Relaxed structures from a DFT study of Si on Hf's site next to interstitial N in HfO2 (P21/c)

They can include metastable forms and reference structures, such as a clean host or a free molecule. Learned potentials proposed many of the starting structures, and made any amorphous part.

A periodic cell (Hf47NO96Si, charge +2, net moment 1 μB), relaxed in r2SCAN:
145
Lattice="-4.2421 10.3633 -5.2226 4.2421 10.3633 5.2226 11.0983 -5.1817 -5.2226" pbc="T T T"
Hf 7.759 7.574 -8.932
O 6.177 6.524 -7.954
O 6.664 9.124 -7.725
O 6.494 4.056 -7.617
O 8.46 1.645 -7.292
O 8.52 6.86 -7.065
O 3.378 6.904 -7.023
Hf 5.07 2.853 -6.729
Hf -0.019 7.995 -6.746
Hf 5.097 7.997 -6.743
Hf 7.294 0.144 -6.271
Hf 2.184 5.41 -6.313
Hf 7.296 5.412 -6.299
Hf 2.232 10.582 -6.342
Hf 7.275 10.575 -6.32
O 9.026 -0.892 -6.032
O 8.975 4.229 -6.035
O 3.884 4.305 -6.012
O -1.175 9.523 -6.041
O 3.924 9.499 -6.027
O 9.013 9.477 -6.041
O 5.755 1.323 -5.382
O 10.823 1.338 -5.363
O 10.846 6.494 -5.352
O 0.66 11.716 -5.368
O 10.885 -3.877 -5.338
O 0.594 6.516 -5.328
O 5.724 6.517 -5.328
O 5.734 11.695 -5.339
O 10.975 11.777 -5.206
O 6.205 3.852 -5.066
O 1.129 9.043 -5.12
O 6.23 9.023 -5.103
O 8.101 0.933 -4.498
O -2.07 11.383 -4.51
O 2.915 6.064 -4.416
O 8.056 6.051 -4.411
O 2.939 11.237 -4.424
O 8.053 11.22 -4.43
Hf 9.677 10.041 -4.163
Hf -0.375 10.29 -4.228
Hf 9.778 -0.223 -4.134
Hf 4.648 4.977 -4.124
Hf 9.769 4.96 -4.137
N -2.95 8.42 -4.078
Hf 4.648 10.142 -4.125
Hf 9.74 15.358 -4.031
Hf 6.884 2.388 -3.715
Hf 11.976 2.375 -3.715
Hf 6.837 7.528 -3.689
Hf 11.986 7.534 -3.698
Hf 1.744 7.559 -3.71
Hf 6.87 12.725 -3.697
Hf 1.803 12.763 -3.7
Si 11.92 11.955 -3.621
O -1.864 8.876 -3.522
O 8.571 -1.686 -3.412
O 3.486 3.478 -3.424
O 8.605 3.475 -3.401
O 8.565 8.595 -3.406
O 3.444 8.662 -3.401
O 3.5 13.827 -3.409
O 8.572 13.806 -3.418
O -1.64 13.865 -3.396
O 5.323 1.268 -2.754
O 10.507 11.541 -2.816
O 10.421 1.263 -2.737
O 0.139 6.444 -2.747
O 5.274 6.438 -2.706
O 10.429 6.406 -2.717
O 5.298 11.612 -2.722
O 0.223 11.652 -2.745
O 5.299 16.811 -2.719
O 5.794 -1.253 -2.508
O 0.69 3.925 -2.508
O 5.807 3.937 -2.486
O 10.947 3.913 -2.489
O 0.484 9.102 -2.548
O 5.777 9.09 -2.486
O 10.892 9.06 -2.494
O 0.697 14.289 -2.502
O 5.801 14.289 -2.498
O 2.552 1.737 -1.865
O 7.641 1.711 -1.831
O 12.738 1.696 -1.811
O 2.46 6.925 -1.807
O 7.609 6.882 -1.798
O 12.751 6.866 -1.798
O 7.632 12.048 -1.825
O 2.506 12.082 -1.794
O 2.492 17.271 -1.759
Hf -0.885 2.784 -1.523
Hf 4.251 2.842 -1.545
Hf 9.342 2.818 -1.52
Hf -0.932 7.939 -1.509
Hf 9.331 7.947 -1.511
Hf 4.205 7.987 -1.508
Hf -0.884 13.158 -1.543
Hf 4.233 13.156 -1.522
Hf 1.385 0.304 -1.143
Hf 1.328 5.396 -1.096
Hf 6.439 5.398 -1.063
Hf 11.594 5.367 -1.071
Hf 1.314 10.571 -1.096
Hf 6.444 10.565 -1.094
Hf 1.342 15.723 -1.11
O 3.045 4.319 -0.815
O 8.158 4.305 -0.784
O 3.016 9.48 -0.797
O 8.162 9.467 -0.806
O 3.061 14.684 -0.805
O 13.423 4.296 -0.729
O 4.861 6.523 -0.09
O 10.016 6.5 -0.113
O 4.87 11.686 -0.117
O 10.494 3.845 0.11
O 0.239 3.852 0.105
O 5.354 3.854 0.119
O 0.227 9.009 0.091
O 5.34 9.029 0.146
O 10.48 9.026 0.115
O 0.218 14.192 0.103
O 5.365 14.205 0.106
O 0.561 19.55 0.35
O 12.296 6.04 0.841
O 2.05 6.054 0.794
O 7.182 6.055 0.836
O 2.048 11.203 0.802
O 7.194 11.235 0.787
O 1.979 16.222 0.895
Hf 3.78 4.969 1.084
Hf 8.916 4.967 1.093
Hf 3.779 10.145 1.099
Hf 8.895 10.148 1.082
Hf 3.827 15.276 1.107
Hf 6.003 7.558 1.548
Hf 11.114 7.561 1.539
Hf 6.025 12.738 1.488
O 2.61 8.625 1.823
O 7.71 8.649 1.814
O 2.633 13.766 1.798
O 4.418 6.42 2.533
O 4.46 11.629 2.481
O 4.901 9.101 2.808
Hf 3.324 7.927 3.676

A periodic cell (Hf47NO96Si, charge +1), relaxed in r2SCAN:
145
Lattice="-4.2421 10.3633 -5.2226 4.2421 10.3633 5.2226 11.0983 -5.1817 -5.2226" pbc="T T T"
Hf 7.705 7.55 -8.949
O 6.086 6.553 -8.087
O 6.702 9.102 -7.713
O 6.761 3.992 -7.622
O 8.499 1.712 -7.044
O 8.577 6.797 -7
O 3.377 6.887 -7.019
Hf 5.01 2.78 -6.763
Hf 5.166 7.901 -6.705
Hf -0.017 7.991 -6.744
Hf 7.305 0.227 -6.3
Si 7.412 4.618 -6.259
Hf 2.201 5.4 -6.309
Hf 2.222 10.553 -6.311
Hf 7.308 10.577 -6.316
N 7.601 6.395 -6.063
O 9.022 -0.861 -6.028
O 8.945 4.187 -5.985
O 3.95 4.31 -5.984
O -1.205 9.478 -6.01
O 3.937 9.473 -6.028
O 9.035 9.476 -6.021
O 10.862 -3.852 -5.384
O 10.872 6.508 -5.352
O 10.871 1.319 -5.339
O 5.743 1.413 -5.317
O 0.623 6.516 -5.347
O 0.638 11.688 -5.341
O 5.745 11.723 -5.339
O 10.867 11.695 -5.336
O 6.393 3.972 -5.138
O 5.377 6.686 -5.053
O 1.122 9.031 -5.107
O 6.266 9.091 -5.104
O 8.172 6.3 -4.694
O 8.072 0.911 -4.426
O -2.182 11.235 -4.409
O 2.952 11.236 -4.427
O 8.074 11.272 -4.43
O 2.834 5.968 -4.333
Hf 4.646 10.135 -4.151
Hf 9.759 -0.234 -4.114
Hf 4.617 5.034 -4.092
Hf 9.845 4.964 -4.131
Hf 9.756 10.15 -4.133
Hf -0.461 10.158 -4.136
Hf 9.759 15.4 -4.146
Hf 6.894 2.368 -3.65
Hf 12.003 2.352 -3.698
Hf 1.76 7.568 -3.697
Hf 6.775 7.602 -3.697
Hf 12.002 7.568 -3.705
Hf 1.778 12.736 -3.717
Hf 6.869 12.745 -3.727
Hf 12.017 12.71 -3.726
O 8.565 -1.682 -3.395
O 3.48 3.433 -3.41
O 8.564 3.57 -3.393
O -1.629 8.645 -3.401
O 3.474 8.631 -3.401
O 8.546 8.696 -3.402
O -1.63 13.782 -3.379
O 3.492 13.839 -3.418
O 8.643 13.837 -3.408
O 10.412 6.44 -2.758
O 5.323 1.243 -2.719
O 10.412 1.264 -2.73
O 0.179 6.436 -2.727
O 0.211 11.627 -2.733
O 5.319 11.614 -2.739
O 10.422 11.652 -2.722
O 5.304 16.805 -2.725
O 5.277 6.425 -2.596
O 5.788 -1.263 -2.494
O 0.685 3.927 -2.504
O 5.794 3.922 -2.524
O 10.919 3.935 -2.517
O 0.68 9.106 -2.493
O 5.779 9.083 -2.492
O 10.893 9.116 -2.501
O 0.703 14.29 -2.5
O 5.823 14.291 -2.503
O 7.672 6.796 -1.944
O 2.509 1.7 -1.806
O 7.644 1.715 -1.821
O 12.726 1.732 -1.803
O 2.466 6.922 -1.762
O 12.718 6.928 -1.811
O 2.516 12.088 -1.813
O 7.607 12.072 -1.816
O 2.511 17.26 -1.814
Hf -0.84 7.916 -1.555
Hf 9.313 7.998 -1.551
Hf -0.894 2.817 -1.537
Hf 4.223 2.791 -1.532
Hf 9.352 2.829 -1.52
Hf 4.198 7.971 -1.486
Hf -0.822 13.203 -1.507
Hf 4.236 13.173 -1.533
Hf 1.329 0.21 -1.09
Hf 1.336 5.375 -1.082
Hf 6.436 5.392 -1.072
Hf 11.551 5.42 -1.096
Hf 1.348 10.591 -1.107
Hf 6.412 10.563 -1.084
Hf 1.339 15.771 -1.095
O 3.047 4.296 -0.795
O 8.152 4.29 -0.783
O 13.276 4.345 -0.824
O 3.041 9.504 -0.801
O 8.128 9.464 -0.794
O 3.053 14.672 -0.812
O 4.854 6.51 -0.062
O 9.976 6.537 -0.133
O 4.861 11.685 -0.125
O 0.232 3.831 0.111
O 5.364 3.843 0.109
O 10.489 3.866 0.103
O 0.198 9.028 0.099
O 5.352 9.027 0.12
O 10.462 9.066 0.115
O 0.257 14.214 0.109
O 5.361 14.191 0.099
O 0.226 19.395 0.158
O 2.057 6.009 0.834
O 7.207 6.097 0.774
O 12.274 6.064 0.788
O 2.057 11.225 0.814
O 7.183 11.237 0.785
O 2.091 16.422 0.793
Hf 3.781 4.944 1.105
Hf 8.91 4.982 1.083
Hf 3.781 10.15 1.098
Hf 8.888 10.141 1.095
Hf 3.812 15.318 1.07
Hf 5.99 7.554 1.536
Hf 11.123 7.581 1.536
Hf 6.01 12.73 1.52
O 2.612 8.627 1.793
O 7.706 8.665 1.821
O 2.614 13.833 1.793
O 4.426 6.428 2.516
O 4.431 11.622 2.485
O 4.912 9.1 2.742
Hf 3.342 7.995 3.717

A periodic cell (Hf47NO96Si, charge -1), relaxed in r2SCAN:
145
Lattice="-4.2421 10.3633 -5.2226 4.2421 10.3633 5.2226 11.0983 -5.1817 -5.2226" pbc="T T T"
Hf 7.745 7.575 -8.948
O 6.176 6.496 -7.969
O 6.645 9.116 -7.726
O 6.504 4.012 -7.566
O 8.412 1.785 -7.298
O 8.53 6.813 -7.108
O 3.384 6.904 -7.049
Hf -0.029 7.994 -6.751
Hf 5.102 7.99 -6.762
Hf 5.092 2.775 -6.747
Hf 7.244 0.236 -6.371
Hf 2.21 5.404 -6.319
Hf 7.291 5.402 -6.318
Hf 7.306 10.542 -6.294
Hf 2.21 10.577 -6.324
O 9.025 -0.809 -6.085
O -1.172 9.538 -6.065
O 3.889 4.305 -6.005
O 9.009 4.26 -6.03
O 8.9 9.321 -5.955
O 3.905 9.478 -6.027
O 10.651 11.295 -5.588
O 10.903 -3.727 -5.366
O 10.846 1.366 -5.362
O 5.73 1.332 -5.29
O 0.614 6.52 -5.339
O 5.738 6.515 -5.349
O 10.842 6.47 -5.346
O 0.658 11.703 -5.349
O 5.724 11.679 -5.344
O 1.119 9.042 -5.106
O 6.197 9.01 -5.095
O 6.218 3.847 -5.047
N 11.395 13.381 -4.794
O -3.659 9.616 -4.733
O 8.099 0.986 -4.551
O -2.002 11.461 -4.526
O 2.936 6.081 -4.428
O 8.067 6.06 -4.42
O 2.946 11.244 -4.426
O 8.023 11.2 -4.4
Hf 9.751 -0.183 -4.16
Hf -0.452 10.213 -4.188
Hf 4.659 4.969 -4.141
Hf 9.775 4.965 -4.124
Hf 4.649 10.139 -4.132
Hf 9.784 10.142 -4.112
Hf 9.792 15.244 -4.046
Hf 6.877 2.385 -3.699
Hf 12.002 2.379 -3.681
Si -2.784 7.459 -3.694
Hf 11.984 7.533 -3.703
Hf 1.75 7.561 -3.709
Hf 6.885 7.551 -3.696
Hf 1.77 12.74 -3.698
Hf 6.862 12.708 -3.686
O -1.576 8.571 -3.504
O 8.566 -1.667 -3.437
O 3.487 3.484 -3.421
O 8.595 3.486 -3.39
O 8.587 8.622 -3.375
O 3.454 8.661 -3.403
O 3.468 13.842 -3.4
O 8.519 13.807 -3.376
O -1.675 13.917 -3.36
O 5.311 1.262 -2.718
O 10.402 1.264 -2.747
O 0.168 6.439 -2.734
O 5.306 6.443 -2.731
O 10.436 6.412 -2.716
O 0.213 11.623 -2.738
O 5.265 11.607 -2.726
O 5.311 16.81 -2.736
O 10.238 11.495 -2.619
O 5.798 -1.256 -2.507
O 0.687 3.936 -2.514
O 5.797 3.93 -2.474
O 10.937 3.914 -2.476
O 0.64 9.11 -2.481
O 5.784 9.096 -2.48
O 10.942 9.051 -2.5
O 0.669 14.278 -2.505
O 5.771 14.294 -2.492
O 2.538 1.765 -1.866
O 7.646 1.689 -1.835
O 12.706 1.677 -1.802
O 2.495 6.907 -1.821
O 7.629 6.877 -1.8
O 12.764 6.884 -1.796
O 2.508 12.081 -1.8
O 7.547 12.09 -1.772
O 2.519 17.242 -1.809
Hf -0.897 2.848 -1.523
Hf 4.238 2.825 -1.526
Hf 9.354 2.804 -1.519
Hf -0.861 8.01 -1.499
Hf 4.216 7.989 -1.517
Hf 9.343 7.977 -1.522
Hf -0.918 13.163 -1.512
Hf 4.221 13.173 -1.515
Hf 1.353 0.306 -1.141
Hf 1.323 5.409 -1.094
Hf 6.446 5.4 -1.084
Hf 11.632 5.371 -1.057
Hf 1.333 10.584 -1.084
Hf 6.427 10.572 -1.078
Hf 1.291 15.734 -1.126
O 3.036 4.313 -0.804
O 8.152 4.284 -0.785
O 3.037 9.476 -0.782
O 8.148 9.471 -0.787
O 3.03 14.662 -0.769
O 13.386 4.275 -0.746
O 4.88 6.519 -0.134
O 10.018 6.5 -0.118
O 4.869 11.703 -0.115
O 10.482 3.833 0.12
O 0.236 3.928 0.114
O 5.351 3.85 0.124
O 0.248 9.029 0.124
O 10.483 9.044 0.094
O 0.259 14.121 0.109
O 5.356 14.227 0.114
O 5.342 9.032 0.153
O 12.326 6.046 0.821
O 2.078 6.085 0.778
O 7.194 6.059 0.804
O 2.071 11.216 0.813
O 7.181 11.221 0.817
O 2.022 16.458 0.803
Hf 3.779 4.968 1.082
Hf 8.912 4.961 1.089
Hf 3.773 10.116 1.139
Hf 8.907 10.147 1.09
Hf 3.803 15.306 1.084
Hf 11.13 7.547 1.506
Hf 6.016 7.558 1.529
Hf 6.018 12.743 1.494
O 7.727 8.642 1.809
O 2.607 13.829 1.788
O 2.611 8.629 1.851
O 4.466 6.444 2.443
O 4.447 11.637 2.471
O 4.917 9.097 2.82
Hf 3.38 7.844 3.789
